Relaxed structures: amorphous Zr62B38

A learned potential made each cell by melting and quenching, and DFT then relaxed it at 0 K.

A cell of the glass, with its volume free (38 B and 62 Zr atoms), relaxed in r2SCAN:
100
Lattice="11.8607 0 0 0 11.8607 0 0 0 11.8607" pbc="T T T"
B 5.339 11.413 0.13
Zr 11.61 5.748 0.234
B 5.255 9.727 0.302
Zr 7.515 9.357 0.647
Zr 10.342 10.451 0.63
Zr 4.033 1.487 0.956
B 0.846 10.233 1.001
Zr 0.932 0.799 1.207
B 8.521 2.798 1.275
Zr 3.247 6.358 1.275
Zr 6.499 6.39 1.444
B 7.129 3.809 1.462
B 4.959 8.578 1.483
Zr 9.349 6.924 1.677
B 3.5 3.726 1.91
Zr 11.432 3.656 2.143
Zr 0.403 8.118 2.111
B 2.112 2.754 2.207
B 7.788 11.307 2.304
B 9.864 8.991 2.452
Zr 5.337 10.961 2.518
Zr 9.72 1.097 2.571
Zr 6.741 1.75 2.818
B 9.077 10.383 2.835
Zr 2.443 10.347 3.012
Zr 5.438 4.476 3.191
Zr 8.575 4.466 3.162
Zr 7.16 8.658 3.47
Zr 11.427 10.708 3.531
B 1.842 7.054 3.738
Zr 4.145 7.718 3.733
Zr 2.349 4.607 3.854
Zr 0.687 1.694 4.027
Zr 3.871 1.86 4.045
Zr 11.488 5.802 4.525
B 5.941 0.561 4.93
Zr 9.809 8.45 4.867
Zr 8.105 11.293 4.865
B 10.523 0.686 5.069
Zr 9.898 3.054 5.101
B 2.461 6.601 5.271
B 0.524 3.709 5.435
B 5.941 7.858 5.437
Zr 1.051 8.619 5.419
Zr 4.995 10.14 5.53
B 2.029 2.845 5.665
Zr 7.859 6.211 5.796
B 7.311 8.871 5.816
Zr 2.282 11.809 5.795
Zr 6.661 2.836 5.852
B 4.686 0.773 6.035
Zr 4.803 5.638 6.02
B 11.413 4.37 6.719
Zr 11.424 10.97 6.746
B 10.771 8.818 6.896
Zr 1.858 5.014 7.032
Zr 0.223 2.009 7.131
Zr 9.217 0.901 7.266
Zr 3.283 7.918 7.365
B 4.124 11.709 7.387
Zr 6.471 0.132 7.491
Zr 3.577 2.368 7.472
B 6.825 4.655 7.498
Zr 10.948 6.662 7.66
Zr 6.006 8.142 7.81
Zr 8.71 9.507 7.896
B 4.645 10.183 7.937
Zr 9.273 3.792 8.02
B 11.141 9.158 8.502
Zr 2.265 10.595 8.646
Zr 4.685 5.085 8.914
Zr 7.861 6.288 8.967
B 10.592 1.888 9.118
Zr 6.763 2.803 9.341
B 2.467 3.778 9.266
B 8.23 11.621 9.354
Zr 0.046 4.052 9.46
B 8.99 1.38 9.624
Zr 10.672 11.325 9.712
B 10.139 5.693 9.758
Zr 4.544 0.701 9.861
B 11.672 6.422 9.901
Zr 6.053 10.359 9.95
Zr 1.57 1.265 10.01
B 3.766 2.91 9.976
Zr 2.204 6.291 10.092
B 7.552 8.558 10.087
B 8.466 10.214 10.425
Zr 9.847 8.013 10.537
Zr 0.649 8.745 10.545
B 6.545 5.776 10.855
Zr 5.129 7.662 10.861
B 7.599 7.144 11.294
B 0.735 11.037 11.319
Zr 10.411 2.196 11.491
Zr 8.574 4.632 11.466
Zr 7.608 0.704 11.733
Zr 2.075 3.662 11.788
Zr 5.191 4.105 11.839
Zr 3.04 10.299 11.842

A cell of the glass, with its volume free (38 B and 62 Zr atoms), relaxed in r2SCAN:
100
Lattice="11.8363 0 0 0 11.8363 0 0 0 11.8363" pbc="T T T"
B 10.704 2.426 0.078
Zr 8.376 7.8 0.421
Zr 5.988 2.214 0.6
B 6.097 8.243 0.676
B 4.465 8.643 0.711
Zr 4.595 6.265 0.789
B 11.108 0.879 0.855
Zr 3.416 3.497 0.929
Zr 1.396 5.622 1.036
Zr 9.875 4.985 1.224
Zr 9.636 10.699 1.207
Zr 8.793 1.751 1.41
Zr 11.392 8.116 1.526
Zr 6.368 10.532 1.474
Zr 0.014 2.804 2.218
Zr 7.086 4.691 2.22
Zr 3.847 0.469 2.503
Zr 0.916 11.494 2.528
B 2.253 2.161 2.553
Zr 2.834 8.799 2.565
B 1.219 7.114 3.006
B 2.085 3.775 3.147
Zr 5.874 7.927 3.063
B 9.693 3.338 3.239
B 4.667 10.179 3.385
Zr 8.97 7.145 3.456
Zr 4.704 2.962 3.62
Zr 3.387 5.729 3.56
Zr 11.606 5.38 3.676
Zr 10.334 0.836 3.857
B 9.042 4.748 3.904
Zr 8.78 10.122 4.066
Zr 7.708 2.356 4.302
Zr 0.052 9.072 4.482
B 1.676 7.143 4.606
B 4.639 9.22 4.756
Zr 1.648 1.851 4.888
Zr 5.985 11.331 4.917
Zr 6.705 5.286 4.97
B 0.435 11.561 5.046
B 4.074 1.082 5.076
Zr 2.804 10.741 5.201
B 10.734 11.013 5.609
B 5.532 1.78 5.763
Zr 6.749 8.142 5.834
Zr 10.407 3.129 5.883
B 11.279 0.859 6.037
Zr 1.328 4.97 5.951
Zr 3.558 7.483 6.037
Zr 9.986 6.133 6.061
Zr 3.948 3.676 6.497
Zr 9.625 8.986 6.532
B 4.74 9.642 6.456
Zr 8.989 0.299 6.839
B 6.596 0.838 6.801
B 7.748 6.118 6.96
Zr 7.071 3.166 7.136
Zr 4.247 0.687 7.448
Zr 0.9 8.012 7.447
Zr 0.532 11.167 7.581
B 10.92 1.455 7.667
B 4.997 8.394 7.75
Zr 6.638 10.296 7.85
B 11.706 4.344 7.923
Zr 5.622 5.999 7.981
B 11.639 5.999 8.136
B 10.528 7.326 8.132
B 9.288 2.312 8.177
Zr 1.393 2.395 8.323
B 10.851 2.993 8.486
Zr 9.363 4.955 8.461
Zr 2.191 5.478 8.737
B 3.742 7.508 8.693
Zr 3.293 10.001 8.651
Zr 8.155 7.581 8.913
Zr 10.366 9.617 9.089
Zr 6.946 1.195 9.321
B 0.999 9.409 9.345
B 1.696 0.271 9.668
Zr 4.781 3.783 9.727
B 5.287 11.109 9.757
Zr 10.571 0.96 10.007
B 4.216 6.272 10.018
Zr 3.838 1.348 10.282
Zr 5.449 8.481 10.254
Zr 11.24 7.162 10.429
B 2.368 3.682 10.517
Zr 11.714 4.128 10.511
Zr 7.878 10.348 10.548
Zr 8.669 3.274 10.685
B 9.29 5.678 10.756
Zr 6.83 5.583 10.877
Zr 2.472 7.9 10.858
B 3.108 5.251 10.952
B 5.882 0.004 11.211
B 10.214 9.121 11.441
Zr 0.469 10.48 11.361
Zr 1.348 1.611 11.673
B 7.432 0.445 11.795
Zr 3.655 10.728 11.758

A cell of the glass, with its volume free (38 B and 62 Zr atoms), relaxed in r2SCAN:
100
Lattice="11.8179 0 0 0 11.8179 0 0 0 11.8179" pbc="T T T"
Zr 3.328 10.464 0.047
B 2.665 5.937 0.075
B 6.582 11.622 0.385
Zr 1.416 0.796 0.598
B 7.749 10.333 0.561
Zr 10.249 10.115 0.662
Zr 7.344 7.899 0.85
Zr 5.207 4.677 0.891
B 8.833 2.752 0.979
B 11.624 8.052 1.02
Zr 0.369 5.473 1.107
Zr 5.046 1.47 1.355
B 7.201 2.889 1.632
Zr 8.367 5.073 1.636
B 2.855 5.203 1.596
Zr 3.279 7.604 1.829
Zr 8.345 0.543 1.929
Zr 11.034 2.632 1.887
B 11.086 0.186 2.205
B 8.334 9.865 2.209
Zr 5.778 10.096 2.179
B 0.655 7.549 2.346
Zr 0.937 9.939 2.39
Zr 9.845 7.566 2.699
B 8.677 2.878 2.753
Zr 2.85 3.202 2.911
B 3.953 5.444 2.908
Zr 6.093 6.895 3.303
B 7.676 8.867 3.447
Zr 3.517 11.472 3.485
B 0.565 3.58 3.558
B 4.591 1.806 3.695
Zr 6.247 3.697 3.729
B 7.583 10.627 3.658
Zr 1.486 5.879 3.755
Zr 10.033 10.455 3.988
Zr 10.278 4.697 4.106
B 7.982 5.642 4.087
Zr 0.892 0.994 4.275
Zr 6.5 0.733 4.603
B 1.363 10.376 4.827
Zr 9.785 1.77 4.901
Zr 11.79 8.267 4.936
B 6.737 5.759 5.248
Zr 3.115 8.543 5.201
Zr 6.001 9.571 5.238
Zr 4.115 5.503 5.375
Zr 8.566 7.607 5.653
Zr 1.235 3.782 5.811
Zr 3.867 2.241 5.924
B 5.995 7.16 5.861
B 1.656 6.803 5.95
Zr 8.473 4.275 6.239
Zr 3.025 11.382 6.321
Zr 8.404 11.057 6.395
B 10.246 9.396 6.459
B 11.63 1.959 6.566
B 10.692 3.372 6.734
B 1.5 1.597 6.852
Zr 11.473 5.812 6.941
B 4.724 7.514 6.86
Zr 11.61 11.443 6.85
Zr 6.687 2.441 7.326
B 10.515 7.912 7.272
Zr 5.932 5.32 7.691
Zr 0.951 8.785 7.664
Zr 2.868 6.646 8.036
Zr 6.607 8.364 8.032
Zr 9.436 1.728 8.138
Zr 5.896 11.638 8.08
B 10.04 4.091 8.219
Zr 2.941 3.817 8.38
Zr 3.773 9.518 8.54
Zr 9.009 6.369 8.557
B 8.281 3.924 8.734
Zr 9.492 9.435 8.822
Zr 0.218 2.607 8.948
B 11.142 7.542 8.925
Zr 2.387 0.59 9.09
Zr 4.931 2.44 9.775
B 4.541 4.983 9.914
Zr 0.501 5.443 9.868
B 4.351 11.565 9.964
Zr 0.244 10.652 10.069
B 7.819 7.924 10.209
B 2.954 5.619 10.253
Zr 8.134 11.637 10.283
Zr 7.029 5.535 10.432
Zr 6.065 9.801 10.619
Zr 9.88 4.037 10.776
Zr 4.602 7.283 10.83
B 5.543 0.374 10.991
Zr 7.376 2.478 10.977
Zr 1.501 7.972 10.995
B 3.733 0.908 11.143
B 8.426 9.29 11.084
Zr 10.46 1.165 11.239
Zr 10.074 7.276 11.205
Zr 2.609 3.413 11.435
B 0.235 3.204 11.469

A cell of the glass, with its volume free (38 B and 62 Zr atoms), relaxed in r2SCAN:
100
Lattice="11.8229 0 0 0 11.8229 0 0 0 11.8229" pbc="T T T"
Zr 1.133 6.792 0.141
B 7.32 11.158 0.441
B 1.808 9.217 0.669
Zr 11.146 9.918 0.701
Zr 2.461 1.756 0.802
B 0.512 0.262 0.965
B 1.452 4.067 1.13
B 5.975 5.212 1.069
Zr 3.594 5.311 1.176
B 2.844 7.893 1.429
Zr 8.864 0.907 1.477
Zr 10.241 7.158 1.481
Zr 5.876 2.757 1.623
Zr 5.736 7.687 1.565
B 1.493 10.796 1.551
Zr 3.86 10.09 1.75
Zr 8.35 9.529 1.874
Zr 11.514 2.619 2.012
B 4.353 1.013 2.256
Zr 8.533 4.175 2.273
Zr 6.351 11.632 2.816
Zr 0.856 5.639 2.867
Zr 1.047 8.836 3.076
B 7.413 2.07 3.328
B 10.391 8.977 3.338
Zr 11.369 11.47 3.271
Zr 2.631 3.212 3.572
Zr 5.601 5.489 3.579
Zr 2.69 11.801 3.704
Zr 3.401 7.518 3.755
Zr 8.548 7.319 3.969
B 11.044 7.42 4.057
Zr 5.835 8.685 4.423
Zr 9.54 1.886 4.456
Zr 5.221 2.17 4.521
B 7.346 0.933 4.648
Zr 10.552 4.845 4.585
B 2.787 5.303 4.832
B 1.154 4.516 5.058
Zr 8.716 10.772 5.163
B 4.174 4.307 5.272
Zr 7.697 4.326 5.309
B 0.87 11.281 5.422
Zr 0.421 2.054 5.589
B 6.923 6.675 5.632
B 11.027 11.748 5.688
Zr 1.038 6.784 5.825
Zr 11.163 9.251 5.817
Zr 5.687 11.156 5.97
Zr 2.585 9.566 6.09
Zr 4.553 6.541 6.369
Zr 3.006 0.926 6.521
B 9.69 3.421 6.454
B 5.302 1.477 6.693
Zr 9.568 6.584 6.761
Zr 7.558 1.55 7.019
Zr 2.517 4.015 6.984
B 7.067 5.95 7.208
Zr 7.392 8.554 7.16
B 7.885 11.041 7.378
Zr 5.479 3.768 7.452
B 0.969 8.591 7.708
Zr 10.187 1.369 7.839
Zr 11.571 4.589 7.931
Zr 0.491 11.12 7.92
B 0.046 7.112 8.157
B 2.88 11.045 8.311
Zr 4.657 9.383 8.357
B 7.956 6.592 8.541
Zr 8.491 4.244 8.56
B 6.805 10.659 8.585
Zr 2.486 6.864 8.666
B 2.212 9.479 8.681
Zr 4.936 0.82 8.877
Zr 1.309 1.874 8.95
B 3.618 3.005 9.036
B 3.885 4.778 9.049
B 6.857 2.595 9.129
Zr 9.385 10.134 9.081
Zr 5.719 6.538 9.198
B 10.843 2.9 9.669
B 0.357 6.185 9.693
Zr 9.857 6.967 9.816
Zr 0.236 8.784 9.972
Zr 7.745 0.629 10.197
B 3.433 2.04 10.471
Zr 2.037 4.177 10.475
B 3.868 5.746 10.556
Zr 5.384 3.692 10.654
Zr 6.788 9.345 10.693
Zr 10.923 0.675 10.816
Zr 2.142 11.07 10.773
Zr 3.681 8.256 11.065
Zr 8.679 3.107 11.257
B 9.222 8.869 11.346
Zr 11.077 4.544 11.414
B 5.295 6.092 11.515
B 8.844 10.615 11.517
Zr 7.767 6.136 11.609
Zr 5.049 0.256 11.729

A cell of the glass, with its volume free (38 B and 62 Zr atoms), relaxed in r2SCAN:
100
Lattice="11.8108 0 0 0 11.8108 0 0 0 11.8108" pbc="T T T"
B 2.7 2.267 0.062
Zr 1.325 7.541 0.077
B 5.271 7.597 0.113
Zr 4.725 3.612 0.398
Zr 9.311 7.69 0.372
B 7.332 3.226 0.462
Zr 2.069 10.141 0.497
B 6.483 0.102 0.622
Zr 8.756 1.327 0.678
Zr 0.447 1.721 0.756
Zr 1.54 4.619 0.86
Zr 4.098 0.699 1.235
B 6.354 1.846 1.207
B 11.25 6.341 1.249
Zr 10.059 4.194 1.262
Zr 5.421 9.738 1.324
Zr 10.843 11.186 1.544
B 2.613 2.67 1.747
Zr 3.469 7.415 2.115
Zr 6.486 6.895 2.252
Zr 11.377 8.649 2.35
B 5.279 2.287 2.514
Zr 8.439 9.439 2.676
Zr 7.135 3.61 2.788
Zr 3.928 4.312 3.049
Zr 9.341 6.404 2.971
Zr 6.813 0.359 3.243
Zr 1.866 11.24 3.218
Zr 9.671 1.914 3.447
Zr 0.419 6.016 3.409
B 4.431 10.995 3.449
B 11.81 0.888 3.643
B 3.651 9.45 3.561
Zr 1.073 3.022 3.791
B 10.625 4.15 3.912
Zr 3.816 1.421 4.304
B 7.635 7.402 4.379
Zr 5.925 9.203 4.45
B 3.822 8.016 4.57
Zr 10.629 10.918 4.622
Zr 1.447 8.685 4.659
Zr 5.6 6.104 5.013
B 8.179 10.536 5.044
B 1.082 0.795 5.079
B 7.796 1.958 5.108
Zr 9.978 8.05 5.195
B 3.352 3.649 5.255
Zr 8.432 4.716 5.324
Zr 2.519 5.854 5.278
B 8.615 0.443 5.379
Zr 5.722 3.092 5.786
Zr 3.451 10.562 5.873
Zr 10.81 1.743 6.046
B 0.571 7.052 6.116
Zr 11.251 4.986 6.229
Zr 6.4 11.645 6.308
Zr 1.902 2.409 6.817
Zr 7.544 8.184 6.804
Zr 4.079 7.692 7.007
B 1.559 8.18 7.038
B 5.598 9.497 7.06
B 9.181 6.207 7.24
Zr 0.697 10.945 7.191
Zr 9.145 10.771 7.501
Zr 8.001 2.194 7.615
B 9.193 4.426 7.648
Zr 4.044 4.553 7.722
Zr 11.049 7.966 7.833
Zr 6.897 5.453 8.043
B 4.453 10.129 8.12
Zr 4.469 1.305 8.153
Zr 1.557 6.073 8.252
B 3.053 11.103 8.313
B 6.425 10.309 8.42
B 10.158 5.564 8.524
B 5.95 3.26 8.614
B 6.978 0.091 8.726
Zr 11.147 3.158 8.744
Zr 2.398 8.976 9.271
Zr 8.622 7.425 9.575
Zr 5.631 8.318 9.569
B 4.601 3.137 9.755
Zr 10.236 0.644 9.858
Zr 2.148 3.489 9.898
B 5.735 4.393 9.94
Zr 1.916 0.49 9.966
Zr 8.72 3.939 10.182
Zr 11.114 9.612 10.397
Zr 4.682 11.041 10.396
Zr 6.47 1.74 10.527
Zr 11.377 5.965 10.494
Zr 3.836 6.065 10.577
B 3.943 1.797 10.659
Zr 7.787 10.473 10.718
B 10.374 2.573 11.223
B 11.594 3.678 11.157
B 0.203 11.492 11.303
B 3.785 8.454 11.485
Zr 6.926 5.653 11.597
B 6.928 8.176 11.746

A cell of the glass, with its volume free (38 B and 62 Zr atoms), relaxed in r2SCAN:
100
Lattice="11.8434 0 0 0 11.8434 0 0 0 11.8434" pbc="T T T"
B 3.649 0.25 0.208
Zr 6.162 0.536 0.282
Zr 10.574 9.648 0.299
Zr 6.687 3.632 0.443
B 11.448 0.105 0.508
Zr 9.699 4.061 0.461
B 6.549 8.311 0.622
Zr 1.135 4.455 0.96
B 0.788 8.462 0.953
B 8.399 1.982 1.242
B 1.116 6.809 1.288
B 6.422 10.045 1.411
B 9.471 6.482 1.643
Zr 1.956 1.415 1.669
Zr 10.93 2 2.079
Zr 8.983 11.647 2.066
B 7.049 1.432 2.15
Zr 8.441 8.75 2.23
Zr 7.1 5.807 2.306
Zr 3.917 5.098 2.393
Zr 2.689 8.208 2.387
Zr 3.781 10.993 2.513
Zr 0.595 10.707 2.564
B 1.426 6.038 2.854
Zr 11.42 7.807 2.867
Zr 5.545 8.359 2.935
Zr 4.907 2.198 3.032
Zr 10.752 4.958 3.205
B 9.063 6.702 3.325
B 10.412 9.941 3.647
Zr 6.401 11.303 3.609
Zr 8.101 2.716 3.673
B 6.048 4.258 3.904
Zr 1.937 3.682 4.037
B 10.743 11.56 3.989
B 7.547 7.428 4.109
B 2.277 9.901 4.166
B 7.414 9.144 4.405
B 4.437 3.994 4.536
B 10.01 3.468 4.852
Zr 5.007 6.306 4.898
Zr 2.755 0.498 5.159
Zr 11.478 1.625 5.175
Zr 1.713 7.16 5.18
Zr 9.71 8.038 5.213
B 3.999 2.579 5.345
Zr 8.813 11.047 5.269
Zr 8.286 5.347 5.402
Zr 4.088 9.59 5.663
Zr 0.297 10.121 5.69
Zr 11.215 5.072 6.208
Zr 5.995 3.819 6.369
Zr 6.865 8.147 6.46
Zr 2.885 4.548 6.592
Zr 8.934 2.457 6.847
Zr 6.058 0.528 6.855
B 11.593 7.968 6.906
B 10.404 9.27 7.075
B 1.379 8.342 7.296
B 3.825 11.434 7.381
Zr 3.781 2.186 7.739
B 8.089 4.538 7.737
Zr 3.845 6.899 7.765
Zr 0.645 2.985 8.104
Zr 10.685 0.383 8.236
Zr 9.507 7.088 8.183
Zr 8.572 10.287 8.201
B 8.089 0.865 8.413
Zr 1.55 0.069 8.525
B 4.763 4.353 8.456
Zr 0.691 6.259 8.501
Zr 2.922 9.455 8.744
Zr 5.717 9.592 8.71
Zr 6.535 6.064 8.911
Zr 11.679 9.272 9.086
Zr 6.699 2.725 9.24
B 6.96 0.128 9.411
Zr 9.827 4.312 9.375
B 7.732 8.284 9.447
Zr 4.438 0.201 9.727
B 2.439 1.989 9.703
Zr 2.676 4.559 9.854
B 4.596 7.848 9.956
B 5.143 4.377 10.134
B 9.398 8.785 10.085
B 9.892 10.551 10.096
B 0.16 4.502 10.475
B 6.262 8.058 10.617
B 11.293 11.466 10.579
Zr 9.117 0.964 10.855
Zr 0.303 2.004 10.902
B 2.48 0.931 11.009
Zr 2.304 7.451 11.02
Zr 7.644 10.056 11.133
Zr 11.203 6.706 11.399
Zr 8.242 6.801 11.387
Zr 1.622 10.593 11.55
Zr 3.956 2.794 11.589
Zr 4.541 9.545 11.743
Zr 4.993 6.286 11.766
